Relaxed structures: HgInAsSe

In HgInAsSe, one In atom in 7 was replaced by Ti or Cd. All runs used one cell of 28 atoms, in which the atoms and the lattice relaxed.

HgInAsSe (R3m), relaxed in vdW-DF2 (VASP):
{"group": "R3m", "cell": {"a": 4.543, "c": 22.352}, "sites": [["As", "3a", 0, 0, 0.1218], ["Hg", "3a", 0, 0, 0.0007], ["In", "3a", 0, 0, 0.4934], ["Se", "3a", 0, 0, 0.6155]]}

HgInAsSe (R3m), relaxed in r2SCAN+D3(BJ) (our DFT code):
{"group": "R3m", "cell": {"a": 4.311, "c": 21.288}, "sites": [["As", "3a", 0, 0, 0.8787], ["Hg", "3a", 0, 0, 0.9994], ["In", "3a", 0, 0, 0.5068], ["Se", "3a", 0, 0, 0.3836]]}

HgInAsSe (R3m), relaxed in HSE06 (our DFT code):
{"group": "R3m", "cell": {"a": 4.34, "c": 21.29}, "sites": [["As", "3a", 0, 0, 0.8785], ["Hg", "3a", 0, 0, 0.9998], ["In", "3a", 0, 0, 0.5069], ["Se", "3a", 0, 0, 0.3833]]}

HgInAsSe (R3m), relaxed in HISS (our DFT code):
{"group": "R3m", "cell": {"a": 4.303, "c": 21.174}, "sites": [["As", "3a", 0, 0, 0.8785], ["Hg", "3a", 0, 0, 0.9997], ["In", "3a", 0, 0, 0.5069], ["Se", "3a", 0, 0, 0.3835]]}

Ti substituting for In in HgInAsSe (R3m), 1 in 7, spin-polarized, relaxed in r2SCAN (our DFT code):
{"group": "R3", "cell": {"a": 11.435, "c": 21.302}, "sites": [["As", "3a", 0, 0, 0.4067], ["As", "9b", 0.0482, 0.238, 0.0734], ["As", "9b", 0.1521, 0.7118, 0.4091], ["Hg", "3a", 0, 0, 0.2858], ["Hg", "9b", 0.0483, 0.2413, 0.9525], ["Hg", "9b", 0.1426, 0.7121, 0.2877], ["In", "9b", 0.0505, 0.2402, 0.4445], ["In", "9b", 0.1408, 0.715, 0.7782], ["Se", "3a", 0, 0, 0.8979], ["Se", "9b", 0.0466, 0.2375, 0.5681], ["Se", "9b", 0.1407, 0.712, 0.902], ["Ti", "3a", 0, 0, 0.7832]]}

Ti substituting for In in HgInAsSe (R3m), 1 in 7, spin-polarized, relaxed in PBEsol (our DFT code):
{"group": "R3", "cell": {"a": 11.374, "c": 21.132}, "sites": [["As", "3a", 0, 0, 0.5937], ["As", "9b", 0.0445, 0.8207, 0.2578], ["As", "9b", 0.1437, 0.4286, 0.5935], ["Hg", "3a", 0, 0, 0.7152], ["Hg", "9b", 0.0455, 0.8097, 0.38], ["Hg", "9b", 0.1409, 0.4258, 0.7149], ["In", "9b", 0.0487, 0.8073, 0.8883], ["In", "9b", 0.1438, 0.4259, 0.2222], ["Se", "3a", 0, 0, 0.1011], ["Se", "9b", 0.0452, 0.8071, 0.7636], ["Se", "9b", 0.1423, 0.4288, 0.0977], ["Ti", "3a", 0, 0, 0.2158]]}

Ti substituting for In in HgInAsSe (R3m), 1 in 7, spin-polarized, relaxed in vdW-DF2 (VASP) (doubtful):
{"group": "R3", "cell": {"a": 11.995, "c": 22.329}, "sites": [["As", "3a", 0, 0, 0.5928], ["As", "9b", 0.044, 0.822, 0.2559], ["As", "9b", 0.1453, 0.4294, 0.5926], ["Hg", "3a", 0, 0, 0.7139], ["Hg", "9b", 0.042, 0.8102, 0.3783], ["Hg", "9b", 0.137, 0.4198, 0.7135], ["In", "9b", 0.05, 0.8082, 0.8873], ["In", "9b", 0.1427, 0.4261, 0.2222], ["Se", "3a", 0, 0, 0.1115], ["Se", "9b", 0.0427, 0.8048, 0.7648], ["Se", "9b", 0.141, 0.4287, 0.0997], ["Ti", "3a", 0, 0, 0.2189]]}

Ti substituting for In in HgInAsSe (R3m), 1 in 7, spin-polarized, relaxed in r2SCAN+D3(BJ) (our DFT code):
{"group": "R3", "cell": {"a": 11.37, "c": 21.208}, "sites": [["As", "3a", 0, 0, 0.2638], ["As", "9b", 0.0482, 0.2381, 0.9305], ["As", "9b", 0.1522, 0.7117, 0.2661], ["Hg", "3a", 0, 0, 0.1428], ["Hg", "9b", 0.048, 0.2409, 0.8097], ["Hg", "9b", 0.1425, 0.7121, 0.1448], ["In", "9b", 0.0506, 0.2402, 0.3016], ["In", "9b", 0.1408, 0.715, 0.6353], ["Se", "3a", 0, 0, 0.7555], ["Se", "9b", 0.0466, 0.2374, 0.4252], ["Se", "9b", 0.1407, 0.7121, 0.7591], ["Ti", "3a", 0, 0, 0.6406]]}

Cd substituting for In in HgInAsSe (R3m), 1 in 7, relaxed in r2SCAN (our DFT code):
{"group": "R3", "cell": {"a": 11.438, "c": 21.455}, "sites": [["As", "3a", 0, 0, 0.5939], ["As", "9b", 0.047, 0.8102, 0.2601], ["As", "9b", 0.1406, 0.4279, 0.5931], ["Cd", "3a", 0, 0, 0.2198], ["Hg", "3a", 0, 0, 0.7142], ["Hg", "9b", 0.0482, 0.806, 0.3795], ["Hg", "9b", 0.1429, 0.4326, 0.7133], ["In", "9b", 0.0458, 0.8072, 0.8882], ["In", "9b", 0.1446, 0.4274, 0.2208], ["Se", "3a", 0, 0, 0.0967], ["Se", "9b", 0.0505, 0.8115, 0.7654], ["Se", "9b", 0.144, 0.4301, 0.0982]]}

Cd substituting for In in HgInAsSe (R3m), 1 in 7, relaxed in PBEsol (our DFT code):
{"group": "R3", "cell": {"a": 11.375, "c": 21.291}, "sites": [["As", "3a", 0, 0, 0.2628], ["As", "9b", 0.0462, 0.2389, 0.9304], ["As", "9b", 0.1448, 0.7133, 0.2635], ["Cd", "3a", 0, 0, 0.6383], ["Hg", "3a", 0, 0, 0.1419], ["Hg", "9b", 0.0444, 0.235, 0.8096], ["Hg", "9b", 0.1397, 0.7147, 0.1434], ["In", "9b", 0.0509, 0.2394, 0.3031], ["In", "9b", 0.1403, 0.7126, 0.6358], ["Se", "3a", 0, 0, 0.7613], ["Se", "9b", 0.0473, 0.2367, 0.4266], ["Se", "9b", 0.1444, 0.7167, 0.7594]]}

Cd substituting for In in HgInAsSe (R3m), 1 in 7, relaxed in vdW-DF2 (VASP):
{"group": "R3", "cell": {"a": 11.991, "c": 22.417}, "sites": [["As", "3a", 0, 0, 0.3078], ["As", "9b", 0.0469, 0.8104, 0.9736], ["As", "9b", 0.1404, 0.4279, 0.3068], ["Cd", "3a", 0, 0, 0.9336], ["Hg", "3a", 0, 0, 0.4287], ["Hg", "9b", 0.0479, 0.8055, 0.0935], ["Hg", "9b", 0.142, 0.4324, 0.4276], ["In", "9b", 0.0455, 0.807, 0.6024], ["In", "9b", 0.1448, 0.4275, 0.9351], ["Se", "3a", 0, 0, 0.8115], ["Se", "9b", 0.0506, 0.8114, 0.4806], ["Se", "9b", 0.1442, 0.4305, 0.8134]]}

Cd substituting for In in HgInAsSe (R3m), 1 in 7, relaxed in r2SCAN+D3(BJ) (our DFT code):
{"group": "R3", "cell": {"a": 11.369, "c": 21.364}, "sites": [["As", "3a", 0, 0, 0.594], ["As", "9b", 0.0469, 0.8104, 0.2602], ["As", "9b", 0.1406, 0.4278, 0.5931], ["Cd", "3a", 0, 0, 0.2196], ["Hg", "3a", 0, 0, 0.7142], ["Hg", "9b", 0.0482, 0.8059, 0.3795], ["Hg", "9b", 0.1427, 0.4325, 0.7133], ["In", "9b", 0.0458, 0.8071, 0.8882], ["In", "9b", 0.1447, 0.4274, 0.2208], ["Se", "3a", 0, 0, 0.0967], ["Se", "9b", 0.0506, 0.8116, 0.7654], ["Se", "9b", 0.1441, 0.4302, 0.0981]]}
